Relaxed surfaces of Ti9GeAs8 (P-6m2)

Miller indices refer to the conventional cell with roughly a = 10.9 Å, c = 6.1 Å. A slab's termination, or an adsorbate's site, needn't be the most stable one. Unless it was free, the lattice is the bulk crystal's, which may come from another functional.

A (10-10) slab (32 As, 4 Ge and 36 Ti atoms), relaxed in r2SCAN+rVV10 with the first 30 atoms held:
72
Lattice="6.0386 0 0 0 10.982 0 0 0 32.6653" pbc="T T F"
As 3.019 1.822 12.639
As 3.019 5.491 12.63
As 3.019 9.16 12.639
Ge 0 0 13.69
As 0 3.663 13.687
As 0 7.319 13.687
Ti 1.508 1.834 14.749
Ti 4.531 1.834 14.749
Ti 1.508 9.148 14.749
Ti 4.531 9.148 14.749
Ti 1.51 5.491 14.756
Ti 4.529 5.491 14.756
As 3.019 0 15.794
As 3.019 3.662 15.805
As 3.019 7.32 15.805
As 0 1.828 16.865
As 0 5.491 16.861
As 0 9.154 16.865
Ti 1.512 0 17.92
Ti 4.526 0 17.92
Ti 1.51 3.668 17.913
Ti 4.529 3.668 17.913
Ti 1.51 7.314 17.913
Ti 4.529 7.314 17.913
As 3.019 1.828 18.976
As 3.019 5.491 18.973
As 3.019 9.155 18.976
Ge 0 0 20.031
As 0 3.656 20.031
As 0 7.326 20.031
As 0 0 7.343
As 0 3.655 7.346
As 0 7.327 7.346
Ti 1.4 1.827 8.475
Ti 4.638 1.827 8.475
Ti 1.408 5.491 8.465
Ti 4.631 5.491 8.465
Ti 1.4 9.155 8.475
Ti 4.638 9.155 8.475
As 3.019 0 9.407
As 3.019 3.664 9.412
As 3.019 7.318 9.412
As 0 1.834 10.574
Ge 0 5.491 10.569
As 0 9.148 10.574
Ti 1.527 0 11.574
Ti 4.511 0 11.574
Ti 1.529 3.664 11.575
Ti 4.509 3.664 11.575
Ti 1.529 7.318 11.575
Ti 4.509 7.318 11.575
Ti 1.495 1.829 21.087
Ti 4.544 1.829 21.087
Ti 1.492 5.491 21.086
Ti 4.546 5.491 21.086
Ti 1.495 9.153 21.087
Ti 4.544 9.153 21.087
As 3.019 0 22.092
As 3.019 3.667 22.104
As 3.019 7.315 22.104
As 0 1.833 23.249
As 0 9.149 23.249
Ge 0 5.491 23.258
Ti 1.615 0 24.192
Ti 4.424 0 24.192
Ti 1.61 3.66 24.196
Ti 4.429 3.66 24.196
Ti 1.61 7.322 24.196
Ti 4.429 7.322 24.196
As 3.019 1.824 25.318
As 3.019 5.491 25.298
As 3.019 9.158 25.318

A (10-10) slab (32 As, 4 Ge and 36 Ti atoms), relaxed in r2SCAN+rVV10 with the first 30 atoms held:
72
Lattice="6.0386 0 0 0 10.982 0 0 0 32.6737" pbc="T T F"
As 3.019 1.828 12.639
As 3.019 5.491 12.637
As 3.019 9.155 12.639
Ge 0 0 13.694
As 0 3.656 13.694
As 0 7.326 13.694
Ti 1.508 5.491 14.747
Ti 4.531 5.491 14.747
Ti 1.512 1.829 14.75
Ti 4.526 1.829 14.75
Ti 1.512 9.153 14.75
Ti 4.526 9.153 14.75
As 3.019 0 15.805
As 3.019 3.669 15.813
As 3.019 7.313 15.813
As 0 1.828 16.861
Ge 0 5.491 16.865
As 0 9.154 16.861
Ti 1.51 0 17.93
Ti 4.529 0 17.93
Ti 1.508 3.657 17.924
Ti 4.531 3.657 17.924
Ti 1.508 7.325 17.924
Ti 4.531 7.325 17.924
As 3.019 1.829 18.979
As 3.019 5.491 18.968
As 3.019 9.153 18.979
As 0 0 20.035
As 0 3.663 20.039
As 0 7.319 20.039
As 0 3.667 7.35
As 0 7.315 7.35
Ge 0 0 7.406
Ti 1.411 1.845 8.476
Ti 4.628 1.845 8.476
Ti 1.407 5.491 8.478
Ti 4.631 5.491 8.478
Ti 1.411 9.137 8.476
Ti 4.628 9.137 8.476
As 3.019 0 9.392
As 3.019 3.671 9.419
As 3.019 7.311 9.419
As 0 1.831 10.574
As 0 5.491 10.569
As 0 9.151 10.574
Ti 1.528 0 11.575
Ti 4.511 0 11.575
Ti 1.528 3.667 11.579
Ti 4.511 3.667 11.579
Ti 1.528 7.315 11.579
Ti 4.511 7.315 11.579
Ti 1.491 1.826 21.089
Ti 4.548 1.826 21.089
Ti 1.496 5.491 21.096
Ti 4.542 5.491 21.096
Ti 1.491 9.156 21.089
Ti 4.548 9.156 21.089
As 3.019 0 22.1
As 3.019 3.661 22.106
As 3.019 7.321 22.106
As 0 1.837 23.254
Ge 0 5.491 23.262
As 0 9.145 23.254
Ti 1.611 0 24.188
Ti 4.428 0 24.188
Ti 1.61 3.66 24.199
Ti 4.428 3.66 24.199
Ti 1.61 7.322 24.199
Ti 4.428 7.322 24.199
As 3.019 1.823 25.319
As 3.019 5.491 25.302
As 3.019 9.159 25.319

A (11-20) slab (32 As, 4 Ge and 36 Ti atoms), relaxed in r2SCAN+rVV10:
72
Lattice="6.0386 0 0 0 19.0215 0 0 0 27.5297" pbc="T T F"
As 3.019 14.948 7.411
As 0 18.882 7.422
Ti 1.502 16.909 7.861
Ti 4.536 16.909 7.861
As 0 3.079 9.129
As 3.019 11.724 9.13
Ti 1.385 0.969 9.332
Ti 4.654 0.969 9.332
Ti 1.631 13.823 9.315
Ti 4.408 13.823 9.315
As 0 15.807 9.481
As 3.019 17.999 9.472
Ge 0 6.175 10.843
As 3.019 8.585 10.753
As 3.019 2.035 11.042
Ti 1.414 4.06 11.016
Ti 4.625 4.06 11.016
Ti 1.614 10.715 11
Ti 4.425 10.715 11
Ge 0 12.749 11.039
As 3.019 14.835 11.182
As 0 18.975 11.192
Ti 1.51 16.908 11.28
Ti 4.529 16.908 11.28
Ti 1.519 7.422 12.452
Ti 4.52 7.422 12.452
As 3.019 5.286 12.653
As 0 9.537 12.661
As 3.019 11.693 12.848
Ti 1.527 0.998 12.945
Ti 4.511 0.998 12.945
As 0 3.104 12.87
Ti 1.499 13.795 12.94
Ti 4.539 13.795 12.94
As 0 15.891 13.126
As 3.019 17.928 13.112
As 0 6.381 14.404
As 3.019 8.418 14.417
Ti 1.499 4.284 14.59
Ti 4.539 4.284 14.59
Ti 1.527 10.509 14.585
Ti 4.511 10.509 14.585
As 3.019 2.182 14.682
As 0 12.615 14.66
As 0 0.027 14.869
As 3.019 14.797 14.877
Ti 1.519 16.933 15.077
Ti 4.52 16.933 15.077
Ti 1.51 7.398 16.249
Ti 4.529 7.398 16.249
As 3.019 5.324 16.348
As 0 9.464 16.338
Ti 1.614 1.204 16.53
Ti 4.425 1.204 16.53
Ge 0 3.239 16.491
As 3.019 11.545 16.488
Ti 1.414 13.571 16.514
Ti 4.625 13.571 16.514
Ge 0 15.686 16.687
As 3.019 18.096 16.776
As 0 6.296 18.048
As 3.019 8.488 18.058
Ti 1.631 4.313 18.215
Ti 4.408 4.313 18.215
Ti 1.385 10.479 18.198
Ti 4.654 10.479 18.198
As 3.019 2.213 18.4
As 0 12.59 18.4
Ti 1.502 7.399 19.668
Ti 4.536 7.399 19.668
As 3.019 5.437 20.119
As 0 9.371 20.108

A (21-30) slab (48 As, 6 Ge and 54 Ti atoms), relaxed in r2SCAN+rVV10 with the first 36 atoms held:
108
Lattice="6.0386 0 0 0 29.0558 0 0 0 25.0901" pbc="T T F"
As 0 1.387 10.945
As 0 11.073 10.949
As 0 20.754 10.948
Ti 1.508 8.995 11.343
Ti 4.531 8.995 11.343
Ti 1.51 18.687 11.345
Ti 4.529 18.687 11.345
Ti 1.508 28.367 11.35
Ti 4.531 28.367 11.35
As 3.019 16.6 11.747
As 3.019 26.292 11.737
As 3.019 6.925 11.754
As 0 4.842 12.141
Ge 0 14.528 12.146
As 0 24.214 12.15
Ti 1.512 12.454 12.545
Ti 4.526 12.454 12.545
Ti 1.51 22.132 12.539
Ti 4.529 22.132 12.539
Ti 1.51 2.764 12.553
Ti 4.529 2.764 12.553
As 3.019 0.693 12.946
As 3.019 10.367 12.947
As 3.019 20.063 12.944
Ge 0 8.302 13.344
As 0 17.983 13.342
As 0 27.669 13.347
Ti 1.508 6.222 13.744
Ti 4.531 6.222 13.744
Ti 1.512 15.91 13.742
Ti 4.526 15.91 13.742
Ti 1.512 25.596 13.745
Ti 4.526 25.596 13.745
As 3.019 4.15 14.143
As 3.019 13.837 14.14
As 3.019 23.523 14.145
As 0 0.606 7.275
As 0 10.288 7.272
As 0 19.975 7.286
As 3.019 6.397 8.021
Ti 1.512 8.412 8.044
Ti 4.527 8.412 8.044
As 3.019 16.089 8.026
As 3.019 25.771 8.039
Ti 1.521 27.788 8.034
Ti 4.518 27.788 8.034
Ti 1.504 18.098 8.065
Ti 4.535 18.098 8.065
As 0 13.784 8.443
As 0 23.473 8.444
Ge 0 4.096 8.487
Ti 1.39 2.047 8.953
Ti 4.648 2.047 8.953
Ti 1.374 11.735 8.951
Ti 4.664 11.735 8.951
Ti 1.379 21.426 8.962
Ti 4.659 21.426 8.962
As 3.019 0.102 9.428
As 3.019 9.795 9.418
As 3.019 19.482 9.423
As 0 7.575 9.83
As 0 17.249 9.849
Ge 0 26.939 9.825
Ti 1.53 5.495 9.968
Ti 4.509 5.495 9.968
Ti 1.522 15.159 9.972
Ti 4.516 15.159 9.972
Ti 1.517 24.852 9.976
Ti 4.522 24.852 9.976
As 3.019 3.441 10.479
As 3.019 13.118 10.495
As 3.019 22.804 10.491
As 0 2.095 14.602
As 0 11.772 14.591
As 0 21.473 14.599
Ti 1.498 0.048 15.131
Ti 4.541 0.048 15.131
Ti 1.495 9.725 15.124
Ti 4.543 9.725 15.124
Ti 1.501 19.421 15.113
Ti 4.538 19.421 15.113
As 3.019 7.641 15.249
As 3.019 17.327 15.294
As 3.019 27.013 15.261
As 0 5.42 15.668
As 0 15.097 15.659
Ge 0 24.776 15.669
Ti 1.643 3.476 16.129
Ti 4.396 3.476 16.129
Ti 1.639 13.148 16.132
Ti 4.4 13.148 16.132
Ti 1.639 22.833 16.134
Ti 4.399 22.833 16.134
As 3.019 11.108 16.649
As 3.019 20.781 16.649
As 3.019 1.428 16.653
Ti 1.512 6.799 17.037
Ti 4.527 6.799 17.037
Ge 0 18.48 17.025
Ti 1.511 26.174 17.046
Ti 4.528 26.174 17.046
As 0 8.812 17.071
Ti 1.501 16.456 17.065
Ti 4.538 16.456 17.065
As 0 28.189 17.066
As 3.019 4.922 17.812
As 3.019 14.578 17.825
As 3.019 24.29 17.798

A (20-21) slab (48 As, 6 Ge and 54 Ti atoms), relaxed in r2SCAN+rVV10 with the first 36 atoms held:
108
Lattice="10.982 0 0 5.491 15.3725 0 0 0 25.3977" pbc="T T F"
As 3.662 1.886 11.094
As 7.32 1.886 11.094
As 10.982 1.892 11.086
Ti 1.834 3.726 11.201
Ti 5.491 3.72 11.204
Ti 9.148 3.726 11.201
As 3.663 5.568 11.298
As 7.319 5.568 11.298
Ge 10.982 5.566 11.301
Ti 5.491 14.766 11.823
Ti 9.159 14.768 11.817
Ti 12.805 14.768 11.817
As 5.491 8.594 12.337
As 9.16 8.588 12.343
As 12.804 8.588 12.343
Ti 7.32 10.43 12.441
Ti 10.982 10.436 12.441
Ti 14.644 10.43 12.441
Ge 5.491 12.271 12.547
As 9.147 12.271 12.547
As 12.817 12.271 12.547
Ti 5.491 6.093 13.073
Ti 9.148 6.095 13.066
Ti 12.816 6.095 13.066
As 7.319 15.296 13.586
As 10.982 15.298 13.584
As 14.646 15.296 13.586
Ti 3.668 1.767 13.685
Ti 7.314 1.767 13.685
Ti 10.982 1.761 13.688
As 1.828 3.602 13.795
As 5.491 3.604 13.792
As 9.154 3.602 13.795
Ti 7.32 12.806 14.312
Ti 10.982 12.804 14.306
Ti 14.644 12.806 14.312
As 9.205 12.349 7.3
As 12.759 12.349 7.3
As 5.491 12.38 7.277
As 3.655 0.66 7.562
As 7.327 0.66 7.562
Ti 7.368 14.176 7.573
Ti 10.982 14.241 7.584
Ti 14.596 14.176 7.573
Ge 10.982 0.577 7.694
Ti 9.14 10.03 8.314
Ti 12.824 10.03 8.314
Ti 5.491 10.054 8.289
As 1.811 3.841 8.582
As 9.171 3.841 8.582
As 5.491 3.857 8.574
Ge 5.491 7.505 8.642
As 9.148 7.504 8.657
As 12.816 7.504 8.657
Ti 3.661 5.596 8.816
Ti 7.321 5.596 8.816
Ti 10.982 5.612 8.809
Ti 5.491 1.351 9.231
Ti 1.878 1.347 9.267
Ti 9.104 1.347 9.267
As 7.313 10.567 9.888
As 10.982 10.561 9.876
As 14.651 10.567 9.888
Ti 5.491 12.398 9.924
Ti 9.153 12.404 9.913
Ti 12.811 12.404 9.913
As 7.321 14.215 10.077
As 10.982 14.225 10.075
As 14.643 14.215 10.077
Ti 10.982 8.045 10.501
Ti 3.663 8.054 10.501
Ti 7.319 8.054 10.501
As 3.666 6.641 14.812
As 7.316 6.641 14.812
As 10.982 6.65 14.795
Ti 5.491 8.469 14.958
Ti 9.148 8.47 14.95
Ti 12.816 8.47 14.95
As 7.321 10.311 14.978
Ge 10.982 10.303 14.987
As 14.643 10.311 14.978
Ti 3.671 4.142 15.723
Ti 7.311 4.142 15.723
Ti 10.982 4.151 15.712
Ti 7.322 15.128 16.042
Ti 10.982 15.132 16.033
Ti 14.642 15.128 16.042
As 5.491 13.34 16.198
As 9.161 13.334 16.202
As 12.803 13.334 16.202
As 3.655 1.536 16.347
As 7.327 1.536 16.347
Ge 10.982 1.528 16.356
Ti 5.491 10.85 16.539
Ti 9.14 10.848 16.554
Ti 12.824 10.848 16.554
Ti 3.662 6.877 17.267
Ti 7.32 6.877 17.267
Ti 10.982 6.873 17.254
Ti 1.838 2.667 17.522
Ti 5.491 2.685 17.483
Ti 9.144 2.667 17.522
As 1.829 5.048 17.508
As 9.153 5.048 17.508
As 5.491 5.061 17.529
As 5.491 8.629 17.631
As 9.154 8.615 17.628
As 12.81 8.615 17.628
